Relaxed structures: Pnnm RuAs2(010) on R-3c Al2O3(11-23)

5 cells of RuAs2(010) on 2 of Al2O3(11-23), with [102] along [3-2-1-1]; the film is strained by +4.9% and −4.8% in the plane and +0.5% along its normal. The learned potential PET-MAD placed the film on the substrate, for up to three pairs of terminations. DFT then relaxed up to 6 Å on each side of the interface, with the rest of the substrate held and the rest of the film rigid, and the same atoms of each slab alone.

The interface (64 Al, 80 As, 96 O and 40 Ru atoms), relaxed in r2SCAN+rVV10:
280
Lattice="-2.9097 7.9246 0 -10.229 0 0 0 0 56" pbc="T T F"
Al -5.813 0.337 7.574
Al -0.699 0.337 7.574
O -7.489 0.616 7.584
O -2.375 0.616 7.584
O -6.798 3.357 7.744
O -1.683 3.357 7.744
O -11.247 5.739 7.768
O -6.132 5.739 7.768
O -9.153 3.881 7.855
O -4.039 3.881 7.855
Al -7.748 4.957 7.928
Al -2.634 4.957 7.928
O -8.63 6.601 8.001
O -3.515 6.601 8.001
O -9.819 1.463 8.081
O -4.705 1.463 8.081
Al -8.183 2.3 8.069
Al -3.068 2.3 8.069
Al -10.634 4.222 8.759
Al -5.519 4.222 8.759
Al -10.568 6.993 8.782
Al -5.453 6.993 8.782
O -7.453 4.918 9.752
O -2.339 4.918 9.752
Al -9.975 1.388 9.942
Al -4.86 1.388 9.942
O -8.221 2.165 9.91
O -3.106 2.165 9.91
O -11.852 7.645 9.89
O -6.737 7.645 9.89
O -6.328 0.231 10.015
O -1.214 0.231 10.015
O -9.946 5.72 10.056
O -4.831 5.72 10.056
Al -8.204 6.515 10.135
Al -3.09 6.515 10.135
O -10.776 3.009 10.229
O -5.661 3.009 10.229
Al -7.439 3.528 10.897
Al -2.324 3.528 10.897
Al -7.76 0.737 11.126
Al -2.645 0.737 11.126
O -9.59 1.24 11.791
O -4.476 1.24 11.791
O -8.905 4.016 11.948
O -3.791 4.016 11.948
Al -10.02 5.634 11.949
Al -4.905 5.634 11.949
O -8.23 6.443 11.948
O -3.115 6.443 11.948
O -7.023 2.07 12.182
O -1.909 2.07 12.182
Al -10.348 2.879 12.182
Al -5.233 2.879 12.182
O -11.462 4.497 12.182
O -6.348 4.497 12.182
O -10.787 7.27 12.352
O -5.673 7.27 12.352
Al -12.577 7.768 12.989
Al -7.463 7.768 12.989
Al -7.79 5.013 13.222
Al -2.676 5.013 13.222
O -9.58 5.512 13.86
O -4.466 5.512 13.86
O -5.995 0.361 14.029
O -0.881 0.361 14.029
Al -7.11 1.978 14.03
Al -1.996 1.978 14.03
O -10.435 2.788 14.029
O -5.32 2.788 14.029
O -8.553 0.841 14.263
O -3.438 0.841 14.263
O -12.138 6.339 14.263
O -7.023 6.339 14.263
Al -10.348 7.148 14.262
Al -5.233 7.148 14.262
O -7.878 3.615 14.432
O -2.763 3.615 14.432
Al -9.668 4.113 15.07
Al -4.553 4.113 15.07
Al -9.995 1.358 15.303
Al -4.881 1.358 15.303
O -6.671 1.856 15.941
O -1.556 1.856 15.941
O -11.11 4.63 16.11
O -5.995 4.63 16.11
Al -12.225 6.247 16.11
Al -7.11 6.247 16.11
O -10.435 7.057 16.11
O -5.32 7.057 16.11
O -9.228 2.683 16.344
O -4.114 2.683 16.344
Al -7.438 3.492 16.343
Al -2.323 3.492 16.343
O -8.553 5.11 16.344
O -3.438 5.11 16.344
O -12.992 7.884 16.513
O -7.878 7.884 16.513
Al -6.758 0.457 17.151
Al -1.643 0.457 17.151
Al -9.995 5.627 17.383
Al -4.881 5.627 17.383
O -11.785 6.125 18.021
O -6.671 6.125 18.021
O -8.2 0.974 18.19
O -3.086 0.974 18.19
Al -9.315 2.592 18.191
Al -4.201 2.592 18.191
O -7.525 3.401 18.19
O -2.411 3.401 18.19
O -10.753 1.453 18.43
O -5.64 1.452 18.441
O -9.213 6.962 18.432
O -4.107 6.953 18.412
Al -12.547 7.766 18.433
Al -7.427 7.77 18.464
O -10.067 4.223 18.587
O -4.975 4.224 18.582
Al -11.878 4.722 19.239
Al -6.775 4.729 19.226
Al -7.101 1.954 19.482
Al -1.978 1.957 19.473
O -3.761 2.481 20.119
O -8.852 2.454 20.172
O -3.101 5.257 20.247
Al -4.167 6.845 20.244
O -8.196 5.268 20.273
Al -9.291 6.876 20.267
O -12.635 7.683 20.29
Al -4.539 4.116 20.447
O -7.517 7.7 20.373
O -11.424 3.281 20.474
O -6.337 3.292 20.482
Al -9.645 4.106 20.483
O -5.637 5.741 20.488
O -10.729 5.753 20.459
O -2.067 0.528 20.648
O -7.165 0.588 20.714
Al -9.015 1.079 21.447
Al -3.901 1.255 21.486
Al -7.047 6.233 21.563
Al -12.067 6.309 21.564
O -3.729 6.753 22.229
Al -6.3 3.198 22.31
Al -1.201 3.174 22.348
O -9.783 4.039 22.271
O -4.68 4.008 22.268
O -8.8 6.671 22.331
Al -1.603 0.49 22.43
O -10.426 1.552 22.437
O -5.41 1.566 22.392
Al -6.751 0.357 22.597
O -2.621 2.006 22.638
O -2.005 4.827 22.611
O -11.344 7.594 22.591
O -7.107 4.786 22.737
O -6.198 7.51 22.728
O -7.742 2.105 22.994
Al -3.665 5.143 23.02
Al -8.797 5.065 23.25
As -6.46 7.283 24.599
As -8.398 2.248 24.792
As -11.106 3.643 25.008
As -5.931 0.623 25.053
As -3.545 5.628 25.321
Ru -8.869 4.454 25.759
Ru -3.813 1.549 25.888
Ru -11.388 5.847 25.937
Ru -6.372 2.914 25.984
Ru -4.5 7.773 26.044
As -9.41 0.219 26.515
As -1.629 2.137 26.734
As -4.249 3.783 26.738
As -9.405 6.828 26.669
As -6.908 5.128 26.8
As -4.082 0.596 28.062
As -6.711 2.095 28.133
As -9.318 3.675 28.092
As -11.905 5.271 28.118
As -4.324 6.918 28.212
Ru -8.863 1.36 28.889
Ru -6.499 6.159 28.918
Ru -9.093 7.691 28.948
Ru -1.226 2.966 28.98
Ru -3.863 4.58 28.98
As -0.75 0.681 29.834
As -3.38 2.248 29.782
As -5.999 3.825 29.792
As -8.643 5.38 29.779
As -11.245 6.987 29.775
As -5.858 0.636 31.221
As -8.486 2.221 31.221
As -11.113 3.806 31.221
As -3.512 5.391 31.221
As -6.14 6.976 31.221
Ru -3.715 1.376 32.062
Ru -6.343 2.961 32.062
Ru -8.971 4.546 32.062
Ru -11.598 6.131 32.062
Ru -3.997 7.716 32.062
As -9.175 0.543 32.893
As -1.574 2.127 32.893
As -4.201 3.712 32.893
As -6.829 5.297 32.893
As -9.457 6.882 32.893
As -4.061 0.539 34.339
As -6.689 2.124 34.339
As -9.316 3.709 34.339
As -11.944 5.294 34.339
As -4.343 6.879 34.339
Ru -8.828 1.378 35.172
Ru -1.227 2.963 35.172
Ru -3.855 4.548 35.172
Ru -6.482 6.133 35.172
Ru -9.11 7.718 35.172
As -0.739 0.63 36.012
As -3.367 2.215 36.012
As -5.994 3.8 36.012
As -8.622 5.385 36.012
As -11.25 6.97 36.012
As -5.858 0.636 37.446
As -8.486 2.221 37.446
As -11.113 3.806 37.446
As -3.512 5.391 37.446
As -6.14 6.976 37.446
Ru -3.715 1.376 38.287
Ru -6.343 2.961 38.287
Ru -8.971 4.546 38.287
Ru -11.598 6.131 38.287
Ru -3.997 7.716 38.287
As -9.175 0.543 39.118
As -1.574 2.127 39.118
As -4.201 3.712 39.118
As -6.829 5.297 39.118
As -9.457 6.882 39.118
As -4.061 0.539 40.564
As -6.689 2.124 40.564
As -9.316 3.709 40.564
As -11.944 5.294 40.564
As -4.343 6.879 40.564
Ru -8.828 1.378 41.396
Ru -1.227 2.963 41.396
Ru -3.855 4.548 41.396
Ru -6.482 6.133 41.396
Ru -9.11 7.718 41.396
As -0.739 0.63 42.237
As -3.367 2.215 42.237
As -5.994 3.8 42.237
As -8.622 5.385 42.237
As -11.25 6.97 42.237
As -5.853 0.648 43.659
As -8.481 2.233 43.659
As -11.108 3.818 43.659
As -3.507 5.403 43.659
As -6.135 6.988 43.659
Ru -3.711 1.367 44.5
Ru -6.338 2.952 44.5
Ru -8.966 4.537 44.5
Ru -11.594 6.122 44.5
Ru -3.993 7.707 44.5
As -9.169 0.532 45.331
As -1.568 2.117 45.331
As -4.196 3.702 45.331
As -6.824 5.286 45.331
As -9.451 6.871 45.331
As -4.073 0.525 46.785
As -6.7 2.11 46.785
As -9.328 3.694 46.785
As -11.956 5.279 46.785
As -4.355 6.864 46.785
Ru -8.842 1.306 47.517
Ru -1.241 2.891 47.517
Ru -3.869 4.476 47.517
Ru -6.496 6.061 47.517
Ru -9.124 7.646 47.517
As -0.798 0.63 48.478
As -3.426 2.215 48.478
As -6.054 3.8 48.478
As -8.682 5.385 48.478
As -11.309 6.97 48.478

The strained slab of Pnnm RuAs2(010) alone (80 As and 40 Ru atoms), relaxed in r2SCAN+rVV10:
120
Lattice="-2.9097 7.9246 0 -10.229 0 0 0 0 38.4" pbc="T T F"
As -5.908 0.777 7.414
As -8.536 2.362 7.415
As -11.164 3.946 7.415
As -3.563 5.531 7.415
As -6.19 7.116 7.414
Ru -3.73 1.429 8.433
Ru -6.358 3.014 8.434
Ru -8.986 4.599 8.433
Ru -11.614 6.184 8.434
Ru -4.012 7.769 8.433
As -9.177 0.674 9.121
As -1.575 2.259 9.121
As -4.203 3.844 9.121
As -6.831 5.429 9.121
As -9.459 7.014 9.121
As -4.055 0.663 10.593
As -6.683 2.248 10.593
As -9.311 3.833 10.593
As -11.939 5.418 10.593
As -4.338 7.003 10.593
Ru -8.826 1.505 11.425
Ru -1.225 3.09 11.425
Ru -3.853 4.675 11.426
Ru -6.481 6.259 11.425
Ru -9.108 7.844 11.425
As -0.743 0.782 12.258
As -3.371 2.367 12.258
As -5.999 3.952 12.258
As -8.626 5.537 12.258
As -11.254 7.121 12.258
As -5.858 0.764 13.691
As -8.485 2.349 13.691
As -11.113 3.934 13.691
As -3.512 5.519 13.691
As -6.139 7.104 13.691
Ru -3.715 1.504 14.532
Ru -6.343 3.09 14.532
Ru -8.97 4.674 14.532
Ru -11.598 6.259 14.532
Ru -3.997 7.844 14.532
As -9.175 0.671 15.363
As -1.573 2.256 15.363
As -4.201 3.841 15.363
As -6.829 5.426 15.363
As -9.457 7.01 15.363
As -4.061 0.668 16.809
As -6.688 2.253 16.809
As -9.316 3.837 16.809
As -11.944 5.422 16.809
As -4.343 7.007 16.809
Ru -8.828 1.506 17.642
Ru -1.227 3.091 17.642
Ru -3.854 4.676 17.642
Ru -6.482 6.261 17.642
Ru -9.11 7.846 17.642
As -0.739 0.758 18.482
As -3.366 2.343 18.482
As -5.994 3.928 18.482
As -8.622 5.513 18.482
As -11.249 7.098 18.482
As -5.858 0.764 19.916
As -8.485 2.349 19.916
As -11.113 3.934 19.916
As -3.512 5.519 19.916
As -6.139 7.104 19.916
Ru -3.715 1.504 20.757
Ru -6.343 3.09 20.757
Ru -8.97 4.674 20.757
Ru -11.598 6.259 20.757
Ru -3.997 7.844 20.757
As -9.175 0.671 21.588
As -1.573 2.256 21.588
As -4.201 3.841 21.588
As -6.829 5.426 21.588
As -9.457 7.01 21.588
As -4.061 0.668 23.034
As -6.688 2.253 23.034
As -9.316 3.837 23.034
As -11.944 5.422 23.034
As -4.343 7.007 23.034
Ru -8.828 1.506 23.866
Ru -1.227 3.091 23.866
Ru -3.854 4.676 23.866
Ru -6.482 6.261 23.866
Ru -9.11 7.846 23.866
As -0.739 0.758 24.707
As -3.366 2.343 24.707
As -5.994 3.928 24.707
As -8.622 5.513 24.707
As -11.249 7.098 24.707
As -5.852 0.776 26.129
As -8.48 2.361 26.129
As -11.108 3.946 26.129
As -3.507 5.531 26.129
As -6.135 7.116 26.129
Ru -3.71 1.495 26.97
Ru -6.338 3.08 26.97
Ru -8.966 4.665 26.97
Ru -11.594 6.25 26.97
Ru -3.992 7.835 26.97
As -9.169 0.66 27.8
As -1.568 2.245 27.8
As -4.196 3.83 27.8
As -6.823 5.415 27.8
As -9.451 7 27.8
As -4.072 0.653 29.255
As -6.7 2.238 29.255
As -9.328 3.823 29.255
As -11.955 5.408 29.255
As -4.354 6.992 29.255
Ru -8.842 1.435 29.987
Ru -1.24 3.019 29.987
Ru -3.868 4.604 29.987
Ru -6.496 6.189 29.987
Ru -9.124 7.774 29.987
As -0.798 0.759 30.948
As -3.426 2.343 30.948
As -6.053 3.928 30.948
As -8.681 5.513 30.948
As -11.309 7.098 30.948
